Relaxed structures: Pnma YF3(101) on Fm-3m HgF2(111)

1 cell of YF3(101) on 4 of HgF2(111), with [010] along [1-21]; the film is strained by +1.7% and −0.7% in the plane and −0.2% along its normal. The learned potential PET-MAD placed the film on the substrate, for up to three pairs of terminations. DFT then relaxed up to 6 Å on each side of the interface, with the rest of the substrate held and the rest of the film rigid, and the same atoms of each slab alone.

The interface (128 F, 28 Hg and 24 Y atoms), relaxed in r2SCAN+rVV10:
180
Lattice="0 6.7851 0 -7.8347 0 0 0 0 57.6" pbc="T T F"
F -3.919 2.269 7.148
F -0.002 2.269 7.148
F -5.878 5.662 7.148
F -1.961 5.662 7.148
Hg -3.92 0.006 7.906
Hg -0.002 0.006 7.906
Hg -5.878 3.399 7.906
Hg -1.961 3.399 7.906
F -5.879 1.136 8.707
F -1.961 1.136 8.707
F -3.92 4.528 8.707
F -0.003 4.528 8.707
F -3.921 0 10.346
F -0.004 0 10.346
F -5.88 3.393 10.346
F -1.962 3.393 10.346
Hg -5.876 1.13 11.116
Hg -1.959 1.13 11.116
Hg -3.918 4.522 11.116
Hg 0 4.522 11.116
F -3.917 2.262 11.919
F 0 2.262 11.919
F -5.876 5.654 11.919
F -1.959 5.654 11.919
F -5.876 1.131 13.519
F -1.959 1.131 13.519
F -3.917 4.523 13.519
F 0 4.523 13.519
Hg -3.917 2.262 14.318
Hg 0 2.262 14.318
Hg -5.876 5.654 14.318
Hg -1.959 5.654 14.318
F -3.917 0 15.118
F 0 0 15.118
F -5.876 3.393 15.118
F -1.959 3.393 15.118
F -3.917 2.262 16.717
F 0 2.262 16.717
F -5.876 5.654 16.717
F -1.959 5.654 16.717
Hg -3.917 0 17.517
Hg 0 0 17.517
Hg -5.876 3.393 17.517
Hg -1.959 3.393 17.517
F -5.876 1.131 18.317
F -1.959 1.131 18.317
F -3.917 4.523 18.317
F 0 4.523 18.317
F -3.917 0 19.916
F 0 0 19.916
F -5.876 3.393 19.916
F -1.959 3.393 19.916
Hg -5.876 1.131 20.715
Hg -1.959 1.131 20.715
Hg -3.917 4.523 20.715
Hg 0 4.523 20.715
F -3.917 2.262 21.515
F 0 2.262 21.515
F -5.876 5.654 21.515
F -1.959 5.654 21.515
F -5.901 1.109 23.101
F -1.917 1.072 23.144
F -7.8 4.569 23.087
F -3.948 4.556 23.099
Hg -3.928 2.289 23.895
Hg -0.023 2.255 23.932
Hg -5.871 5.64 23.891
Hg -1.926 5.64 23.879
F -2.001 3.427 24.524
F -5.908 3.339 24.644
F -3.917 0.025 24.668
F -7.743 6.754 24.838
F -3.814 2.517 26.287
F -0.171 2.538 26.307
F -5.639 5.361 26.35
F -1.99 5.577 26.289
Hg -3.873 6.741 26.936
F -5.937 1.057 27.126
Hg -5.905 3.299 27.092
Hg -7.731 6.565 27.161
Hg -1.96 3.445 27.25
F -1.803 0.985 27.728
F -7.83 4.544 28.235
F -3.317 4.46 28.749
F -3.99 1.187 28.76
F -7.674 1.042 29.311
F -5.915 3.096 29.402
F -5.921 5.861 29.398
Y -1.995 1.072 29.95
F -1.358 3.196 30.112
F -1.359 5.747 30.189
Y -5.618 1.06 30.34
Y -7.26 4.496 30.591
F -3.708 6.555 30.735
F -3.698 2.37 30.806
Y -3.052 4.467 31.15
F -7.079 2.388 31.527
F -7.085 6.564 31.559
F -5.286 4.479 31.825
F -1.613 1.095 32.123
F -0.988 4.46 32.407
F -5.146 1.079 32.698
F -3.369 3.228 33.096
F -3.376 5.745 33.073
Y -7.359 1.094 33.404
Y -3.123 1.09 33.873
F -6.73 3.221 33.914
F -6.732 5.746 33.927
F -1.241 2.359 34.269
Y -4.853 4.482 34.301
F -1.244 6.599 34.26
Y -0.621 4.483 34.768
F -4.592 2.356 35.088
F -4.588 6.602 35.089
F -2.839 4.475 35.489
F -6.996 1.091 35.636
F -6.335 4.477 36.098
F -2.659 1.091 36.246
F -0.907 3.214 36.646
F -0.909 5.751 36.645
Y -4.878 1.087 36.965
Y -0.64 1.089 37.416
F -4.254 3.218 37.486
F -4.249 5.753 37.49
F -6.596 2.351 37.826
F -6.601 6.603 37.822
Y -2.376 4.479 37.896
Y -5.972 4.483 38.347
F -2.108 2.356 38.666
F -2.105 6.602 38.668
F -0.356 4.475 39.067
F -4.512 1.091 39.214
F -3.851 4.477 39.676
F -0.175 1.091 39.824
F -6.259 3.214 40.225
F -6.26 5.751 40.223
Y -2.394 1.087 40.543
Y -5.992 1.089 40.995
F -1.77 3.218 41.064
F -1.765 5.753 41.068
F -4.112 2.351 41.404
F -4.117 6.603 41.4
Y -7.727 4.479 41.474
Y -3.488 4.483 41.925
F -7.459 2.356 42.244
F -7.456 6.602 42.246
F -5.707 4.475 42.645
F -2.029 1.091 42.792
F -1.368 4.477 43.255
F -5.526 1.091 43.403
F -3.775 3.214 43.803
F -3.776 5.751 43.801
Y -7.745 1.087 44.121
Y -3.508 1.089 44.573
F -7.121 3.218 44.642
F -7.116 5.753 44.646
F -1.628 2.343 44.991
Y -5.239 4.482 45.033
F -1.628 6.617 44.986
Y -1.059 4.481 45.539
F -4.997 2.349 45.8
F -4.995 6.615 45.801
F -3.246 4.481 46.147
F -7.368 1.091 46.467
F -6.645 4.481 46.854
F -3.074 1.091 47.018
F -1.297 3.217 47.406
F -1.297 5.748 47.406
Y -5.333 1.09 47.627
Y -1.127 1.09 48.243
F -4.557 3.104 48.258
F -4.555 5.863 48.261
F -6.925 2.321 48.795
F -6.923 6.644 48.795
Y -2.649 4.484 48.912
Y -6.28 4.483 49.037
F -2.235 2.425 49.588
F -2.232 6.54 49.589
F -0.481 4.484 49.779
F -4.529 4.482 50.361

The strained slab of Pnma YF3(101) alone (72 F and 24 Y atoms), relaxed in r2SCAN+rVV10:
96
Lattice="0 6.7851 0 -7.8347 0 0 0 0 35.84" pbc="T T F"
F -3.865 1.092 7.046
F -0.044 1.092 7.63
F -6.129 3.146 7.798
F -6.128 5.824 7.799
Y -2.094 1.093 8.328
Y -5.722 1.093 8.476
F -1.436 3.253 8.584
F -1.436 5.717 8.583
F -3.808 2.48 9.119
Y -7.241 4.485 9.132
F -3.808 6.491 9.12
Y -3.031 4.485 9.753
F -7.075 2.361 9.976
F -7.075 6.609 9.977
F -5.295 4.485 10.36
F -1.747 1.093 10.504
F -0.996 4.485 10.907
F -5.114 1.092 11.215
F -3.369 3.226 11.575
F -3.368 5.742 11.577
Y -7.303 1.093 11.835
Y -3.126 1.092 12.34
F -6.734 3.232 12.38
F -6.733 5.739 12.384
F -1.227 2.363 12.693
F -1.227 6.608 12.693
Y -4.87 4.483 12.797
Y -0.624 4.486 13.248
F -4.595 2.36 13.567
F -4.591 6.605 13.569
F -2.842 4.478 13.968
F -6.999 1.094 14.115
F -6.338 4.48 14.578
F -2.662 1.095 14.726
F -0.91 3.218 15.126
F -0.912 5.754 15.124
Y -4.88 1.09 15.444
Y -0.643 1.092 15.896
F -4.257 3.221 15.965
F -4.252 5.756 15.969
F -6.599 2.354 16.306
F -6.604 6.606 16.302
Y -2.379 4.483 16.375
Y -5.975 4.486 16.826
F -2.111 2.36 17.145
F -2.108 6.605 17.147
F -0.358 4.478 17.547
F -4.515 1.094 17.693
F -3.854 4.48 18.156
F -0.178 1.095 18.304
F -6.261 3.218 18.704
F -6.263 5.754 18.703
Y -2.397 1.09 19.022
Y -5.995 1.092 19.474
F -1.773 3.221 19.543
F -1.768 5.756 19.547
F -4.115 2.354 19.884
F -4.12 6.606 19.88
Y -7.73 4.483 19.953
Y -3.491 4.486 20.404
F -7.462 2.36 20.724
F -7.459 6.605 20.725
F -5.71 4.478 21.125
F -2.031 1.094 21.271
F -1.371 4.48 21.734
F -5.529 1.095 21.882
F -3.778 3.218 22.282
F -3.779 5.754 22.281
Y -7.748 1.09 22.601
Y -3.511 1.092 23.052
F -7.124 3.221 23.122
F -7.119 5.756 23.126
F -1.631 2.346 23.47
Y -5.242 4.485 23.512
F -1.631 6.62 23.466
Y -1.062 4.484 24.018
F -5 2.352 24.279
F -4.998 6.619 24.281
F -3.249 4.484 24.626
F -7.371 1.094 24.946
F -6.648 4.484 25.334
F -3.077 1.094 25.497
F -1.3 3.221 25.886
F -1.3 5.751 25.886
Y -5.335 1.093 26.107
Y -1.129 1.093 26.722
F -4.56 3.107 26.737
F -4.558 5.866 26.741
F -6.928 2.324 27.275
F -6.926 6.647 27.275
Y -2.651 4.487 27.392
Y -6.283 4.486 27.516
F -2.237 2.428 28.067
F -2.235 6.544 28.068
F -0.484 4.487 28.258
F -4.532 4.485 28.841
